Relaxed surfaces of SnP4O12 (Pbcn)

Miller indices refer to the conventional cell with roughly a = 13.3 Å, b = 8.1 Å, c = 9.2 Å. A slab's termination, or an adsorbate's site, needn't be the most stable one. Unless it was free, the lattice is the bulk crystal's, which may come from another functional.

A (011) slab (96 O, 32 P and 8 Sn atoms), relaxed in r2SCAN with the first 84 atoms held:
136
Lattice="12.0998 0 0 0 13.209 0 0 0 29.985" pbc="T T F"
O 11.205 0.89 11.508
P 9.606 4.624 11.517
P 3.513 11.229 11.48
O 9.998 10.901 11.577
O 4.94 11.42 11.643
O 10.456 3.249 11.735
O 7.888 12.272 11.745
O 1.831 1.586 11.927
O 4.373 8.19 12.077
O 10.416 5.667 12.259
O 7.848 9.854 12.269
O 8.306 4.296 12.427
O 1.264 4.816 12.361
P 2.691 4.624 12.524
O 7.099 7.495 12.496
P 8.698 11.229 12.486
O 2.809 10.901 12.902
O 0.711 12.319 12.889
Sn 5.293 6.604 12.972
O 6.661 1.789 13.121
P 7.96 8.552 13.137
O 3.546 5.667 13.213
O 9.417 8.19 13.247
O 3.034 3.249 13.331
P 2.159 1.947 13.351
P 1.475 11.262 13.643
O 6.316 5.019 13.747
O 0.6 9.96 13.663
O 0.088 7.542 13.781
P 7.774 4.657 13.857
O 9.073 11.42 13.873
Sn 10.44 6.604 14.022
O 2.923 0.89 14.106
O 0.825 2.308 14.093
P 7.036 1.98 14.508
O 8.635 5.714 14.499
P 0.943 8.584 14.471
O 2.37 8.393 14.633
O 7.427 8.913 14.567
O 7.885 3.355 14.725
O 5.317 7.542 14.736
O 11.36 5.019 14.917
O 1.803 11.623 15.068
O 7.846 0.937 15.25
O 5.278 9.96 15.26
O 10.793 1.789 15.352
O 5.736 2.308 15.418
P 0.121 1.98 15.514
P 6.127 8.584 15.477
O 4.528 12.319 15.486
O 10.24 7.495 15.879
O 0.238 8.913 15.893
Sn 2.723 0 15.963
O 4.09 4.816 16.112
P 5.389 11.262 16.128
O 0.976 0.937 16.204
O 6.847 11.623 16.238
O 0.463 3.355 16.322
P 11.688 4.657 16.342
P 11.004 8.552 16.634
O 3.746 1.586 16.738
O 10.129 9.854 16.654
P 5.203 1.947 16.848
O 9.617 12.272 16.772
O 6.502 8.393 16.864
Sn 7.87 0 17.013
O 10.354 4.296 17.083
O 0.352 5.714 17.096
O 6.064 0.89 17.489
P 4.465 4.624 17.499
P 10.472 11.229 17.461
O 4.857 10.901 17.558
O 11.899 11.42 17.624
O 5.315 3.249 17.716
O 2.747 12.272 17.726
O 8.79 1.586 17.908
O 11.332 8.19 18.058
O 5.275 5.667 18.24
O 8.223 4.816 18.342
O 2.707 9.854 18.251
O 3.165 4.296 18.408
P 9.65 4.624 18.505
O 1.958 7.495 18.477
P 3.557 11.229 18.468
O 10.772 0.54 7.283
P 11.116 0.571 8.682
O 4.455 4.976 8.87
O 0.475 0.472 9.15
O 10.282 10.072 9.21
O 10.551 1.939 9.402
O 3.56 1.807 9.518
O 5.043 8.538 9.621
O 10.246 12.617 9.557
Sn 7.8 0.046 9.991
P 4.89 1.932 10.066
O 9.231 4.797 10.132
O 2.986 7.431 10.093
P 10.707 11.108 10.137
O 5.844 0.827 10.302
P 4.654 4.769 10.289
O 5.493 3.28 10.47
O 0.067 11.342 10.485
P 3.932 8.474 10.634
O 3.148 9.878 10.702
O 2.707 12.333 10.804
P 10.234 1.896 10.959
Sn 0.895 13.154 11.049
O 8.761 1.558 11.058
O 3.355 4.336 11.093
O 5.493 5.684 11.146
O 7.67 12.289 18.839
Sn 0.168 6.549 18.936
O 4.402 8.162 18.927
O 9.808 10.94 18.892
P 2.929 8.501 19.026
O 10.456 5.728 19.181
O 10.015 3.273 19.283
P 9.231 1.87 19.351
O 0.996 4.737 19.5
O 7.67 9.885 19.515
O 7.319 7.431 19.683
P 8.509 11.373 19.696
P 2.456 4.503 19.848
O 10.177 0.827 19.892
P 8.273 8.536 19.919
O 3.932 11.402 19.853
Sn 5.363 6.651 19.994
O 8.12 1.934 20.364
O 2.917 6.013 20.429
O 9.603 8.411 20.467
O 2.612 8.543 20.583
O 2.881 3.468 20.775
O 0.588 7.077 20.835
O 8.708 11.581 21.115
P 2.047 7.176 21.303
O 2.391 7.145 22.702

A (100) slab (48 O, 16 P and 4 Sn atoms), relaxed in r2SCAN:
68
Lattice="7.8873 0 0 0 9.1758 0 0 0 27.3832" pbc="T T F"
O 3.204 0.821 7.163
O 4.683 5.409 7.163
O 0.11 3.931 8.093
O 2.67 4.146 8.142
O 7.778 8.519 8.093
O 5.218 8.734 8.142
P 3.593 0.143 8.38
P 4.294 4.731 8.38
P 6.599 0.039 8.547
P 1.288 4.627 8.547
O 4.965 3.404 8.745
O 2.922 7.992 8.745
O 6.614 1.228 9.448
O 1.273 5.816 9.448
O 3.731 0.954 9.691
O 4.157 5.542 9.691
Sn 5.07 2.287 10.399
Sn 2.818 6.875 10.399
O 6.417 3.511 11.257
O 1.47 8.099 11.257
O 3.542 3.239 11.402
O 4.345 7.827 11.402
O 5.284 0.961 11.966
O 2.603 5.549 11.966
O 0.665 1.217 12.109
O 7.222 5.805 12.109
P 1.443 0.01 12.315
P 6.444 4.598 12.315
P 3.48 4.391 12.373
P 4.407 8.979 12.373
O 2.976 0.36 12.689
O 4.911 4.948 12.689
O 2.929 3.801 13.717
O 6.873 3.801 13.666
O 1.014 8.389 13.666
O 4.958 8.389 13.717
O 6.92 0.36 14.694
O 0.968 4.948 14.694
P 7.424 4.391 15.01
P 0.464 8.979 15.01
P 5.387 0.01 15.068
P 2.5 4.598 15.068
O 4.609 1.217 15.274
O 3.278 5.805 15.274
O 1.34 0.961 15.417
O 6.547 5.549 15.417
O 7.486 3.239 15.982
O 0.401 7.827 15.982
O 2.473 3.511 16.126
O 5.414 8.099 16.126
Sn 1.126 2.287 16.984
Sn 6.761 6.875 16.984
O 7.674 0.954 17.692
O 0.213 5.542 17.692
O 2.671 1.228 17.935
O 5.217 5.816 17.935
O 1.022 3.404 18.639
O 6.866 7.992 18.639
P 2.655 0.039 18.836
P 5.232 4.627 18.836
P 7.537 0.143 19.004
P 0.35 4.731 19.004
O 6.613 4.146 19.241
O 1.274 8.734 19.241
O 4.053 3.931 19.29
O 3.834 8.519 19.29
O 7.148 0.821 20.221
O 0.74 5.409 20.221

A (203) slab (192 O, 64 P and 16 Sn atoms), relaxed in r2SCAN with the first 144 atoms held:
272
Lattice="7.8873 0 0 0 43.6701 0 0 0 28.7585" pbc="T T F"
O 2.743 14.718 11.406
O 0.259 35.829 11.497
O 2.846 39.591 11.517
O 2.601 19.321 11.632
O 5.286 35.917 11.576
O 5.042 15.646 11.691
O 7.628 19.409 11.711
O 5.144 40.52 11.802
O 6.687 7.649 11.857
O 3.442 7.894 11.905
P 0.334 37.238 12.024
O 0.501 40.397 12.02
P 5.252 37.325 12.134
O 6.789 3.536 12.243
O 4.203 12.378 12.245
P 6.579 15.514 12.185
O 3.024 24.328 12.23
O 1.343 28.943 12.232
P 3.61 15.541 12.322
O 6.968 17.092 12.321
Sn 1.279 20.662 12.298
O 6.968 24.232 12.275
P 3.61 25.783 12.273
Sn 5.223 42.497 12.298
O 1.343 12.381 12.364
O 3.024 16.996 12.365
P 6.579 25.81 12.41
O 4.203 28.946 12.351
O 6.789 37.788 12.352
P 5.252 3.999 12.462
O 0.501 0.927 12.575
P 0.334 4.086 12.571
O 3.442 33.43 12.691
O 6.687 33.675 12.739
O 5.144 0.804 12.794
O 7.628 21.915 12.884
O 5.042 25.677 12.904
O 5.286 5.407 13.02
O 2.601 22.003 12.964
O 2.846 1.732 13.079
O 0.259 5.495 13.099
O 2.743 26.606 13.189
O 1.2 37.405 13.244
O 4.445 37.65 13.292
P 7.554 23.324 13.412
O 7.386 26.483 13.408
P 2.635 23.411 13.521
P 1.308 1.6 13.573
O 4.863 10.414 13.618
O 6.545 15.029 13.62
O 1.098 33.292 13.631
O 3.685 42.134 13.633
P 4.277 1.627 13.71
O 0.919 3.178 13.708
Sn 6.608 6.748 13.685
O 0.919 10.318 13.662
P 4.277 11.869 13.661
O 3.685 15.032 13.738
O 1.098 23.874 13.74
Sn 2.664 28.583 13.685
O 4.863 3.082 13.753
P 1.308 11.896 13.798
P 2.635 33.755 13.849
O 6.545 42.137 13.751
O 7.386 30.683 13.963
P 7.554 33.842 13.959
O 4.445 19.516 14.079
O 1.2 19.761 14.126
O 2.743 30.56 14.181
O 0.259 8.001 14.272
O 2.846 11.763 14.292
O 5.286 8.089 14.351
O 2.601 35.163 14.407
O 5.042 31.488 14.467
O 7.628 35.251 14.486
O 5.144 12.692 14.577
O 6.687 23.491 14.632
O 3.442 23.736 14.68
P 0.334 9.41 14.8
O 0.501 12.569 14.796
P 5.252 9.497 14.909
O 1.343 1.115 15.007
O 6.789 19.378 15.019
O 4.203 28.22 15.02
P 6.579 31.356 14.961
O 3.024 40.17 15.006
P 3.61 41.625 15.049
O 4.203 1.118 15.126
O 6.789 9.959 15.127
Sn 5.223 14.669 15.073
O 1.343 28.223 15.139
P 3.61 31.383 15.097
O 3.024 32.838 15.141
O 6.968 32.934 15.096
Sn 1.279 36.504 15.073
O 6.968 40.074 15.05
P 5.252 19.841 15.237
P 6.579 41.652 15.185
P 0.334 19.928 15.347
O 0.501 16.769 15.351
O 3.442 5.601 15.466
O 6.687 5.847 15.514
O 5.144 16.646 15.569
O 2.601 37.845 15.739
O 7.628 37.757 15.66
O 5.042 41.519 15.68
O 5.286 21.249 15.795
O 2.846 17.574 15.854
O 0.259 21.337 15.874
O 1.2 9.577 16.02
O 2.743 42.448 15.965
O 4.445 9.822 16.068
P 7.554 39.166 16.187
O 7.386 42.325 16.183
P 1.308 17.442 16.348
P 2.635 39.253 16.297
O 1.098 5.464 16.407
O 3.685 14.306 16.408
O 0.919 26.16 16.438
O 4.863 26.256 16.393
P 4.277 27.711 16.436
O 6.545 30.871 16.395
Sn 2.664 0.755 16.461
O 6.545 14.309 16.527
P 4.277 17.469 16.485
O 4.863 18.924 16.528
O 0.919 19.02 16.484
Sn 6.608 22.59 16.461
O 3.685 30.874 16.514
O 1.098 39.716 16.515
P 2.635 5.927 16.625
P 1.308 27.738 16.573
O 7.386 2.855 16.738
P 7.554 6.014 16.734
O 4.445 35.358 16.854
O 1.2 35.603 16.902
O 2.743 2.732 16.957
O 0.259 23.843 17.047
O 5.286 23.931 17.127
O 2.846 27.605 17.067
O 5.042 3.66 17.242
O 2.601 7.335 17.183
O 7.628 7.423 17.262
O 5.144 28.534 17.353
O 3.597 2.11 7.198
O 6.808 2.162 7.199
O 4.009 10.203 7.76
O 1.254 1.882 8.157
P 2.759 2.345 8.367
P 7.642 2.358 8.378
O 1.134 31.777 8.506
O 2.859 42.899 8.538
O 7.502 42.871 8.546
O 4.354 31.614 8.574
O 2.706 3.826 8.845
O 7.72 3.815 8.913
O 6.91 11.196 8.941
O 5.185 0.131 8.997
P 3.748 10.21 9.181
O 4.216 40.191 9.416
O 2.893 11.557 9.548
O 6.71 31.441 9.511
P 3.699 43.606 9.524
P 6.676 43.603 9.521
O 7.175 1.475 9.644
Sn 1.3 4.956 9.642
O 1.274 40.296 9.607
O 3.195 1.476 9.653
O 6.97 8.753 9.66
O 2.811 9.014 9.654
P 0.317 31.945 9.701
P 5.201 31.884 9.727
O 0.506 28.79 9.828
O 7.696 6.362 9.899
O 2.552 6.532 9.882
O 3.425 17.589 9.908
O 6.661 17.879 9.89
O 5.166 28.766 9.98
P 6.577 10.346 10.083
O 4.923 10.164 10.213
O 5.231 33.37 10.19
O 0.218 33.394 10.257
O 2.824 29.684 10.354
P 7.549 7.691 10.629
P 2.601 7.83 10.721
P 1.313 29.512 10.817
P 4.284 39.734 10.803
O 1.083 17.449 10.877
O 3.669 26.253 10.871
P 4.294 29.488 10.923
O 0.922 38.139 10.903
O 4.856 38.227 10.867
O 3.757 43.046 10.938
O 6.61 43.041 10.93
Sn 2.69 12.769 11.022
P 2.582 17.893 11.041
O 6.614 26.328 11.013
O 4.79 31.034 11.04
O 0.827 31.058 10.951
Sn 6.624 34.526 10.978
P 1.348 39.75 10.987
O 1.08 8.166 11.118
P 7.471 18.002 11.08
O 7.382 14.771 11.229
O 4.44 3.712 11.298
O 1.25 3.98 11.381
O 7.048 10.566 11.461
O 0.79 32.661 17.409
O 6.63 39.288 17.372
O 0.507 28.466 17.543
O 3.444 39.548 17.462
P 6.574 3.503 17.748
O 3.109 12.225 17.744
P 0.416 25.255 17.672
P 5.305 25.364 17.71
Sn 5.195 30.487 17.726
O 6.809 35.102 17.657
O 4.139 0.246 17.816
O 1.3 0.253 17.845
Sn 1.259 8.741 17.776
O 7.066 12.209 17.83
P 3.649 13.712 17.81
O 1.333 17.013 17.79
P 3.617 3.531 17.903
O 3.029 5.016 17.912
O 6.973 5.118 17.872
O 4.189 17.014 17.911
O 6.804 25.803 17.882
P 6.63 13.762 17.951
P 5.285 35.44 18.038
P 0.341 35.586 18.131
O 5.083 13.62 18.427
O 7.667 9.861 18.505
O 2.665 9.874 18.585
O 2.956 33.109 18.577
O 2.77 14.502 18.733
P 1.307 32.942 18.759
O 0.194 36.928 18.843
O 7.417 14.511 18.915
O 1.219 25.361 18.871
O 4.468 25.652 18.853
O 5.332 36.75 18.866
P 7.562 11.308 19.085
P 2.689 11.351 19.077
O 5.07 34.268 19.121
O 0.925 34.548 19.125
Sn 6.586 38.326 19.109
O 0.758 41.832 19.147
O 6.548 3.069 19.186
O 1.185 11.808 19.245
O 5.005 31.719 19.189
O 4.69 41.845 19.151
P 4.155 43.332 19.215
O 3.706 3.066 19.32
P 1.179 43.391 19.267
Sn 2.608 16.484 19.366
P 4.152 33.056 19.587
O 0.169 39.479 19.824
O 2.709 43.257 19.81
O 1.009 32.142 19.948
O 5.19 39.474 19.923
O 5.021 0.457 20.15
O 0.356 0.463 20.211
O 3.533 11.645 20.212
O 6.768 11.465 20.282
P 0.271 40.922 20.392
P 5.151 40.939 20.44
O 6.654 41.42 20.587
Sn 5.3 2.434 20.758
O 3.913 33.046 21.013
O 1.082 41.092 21.585
O 4.335 41.2 21.607
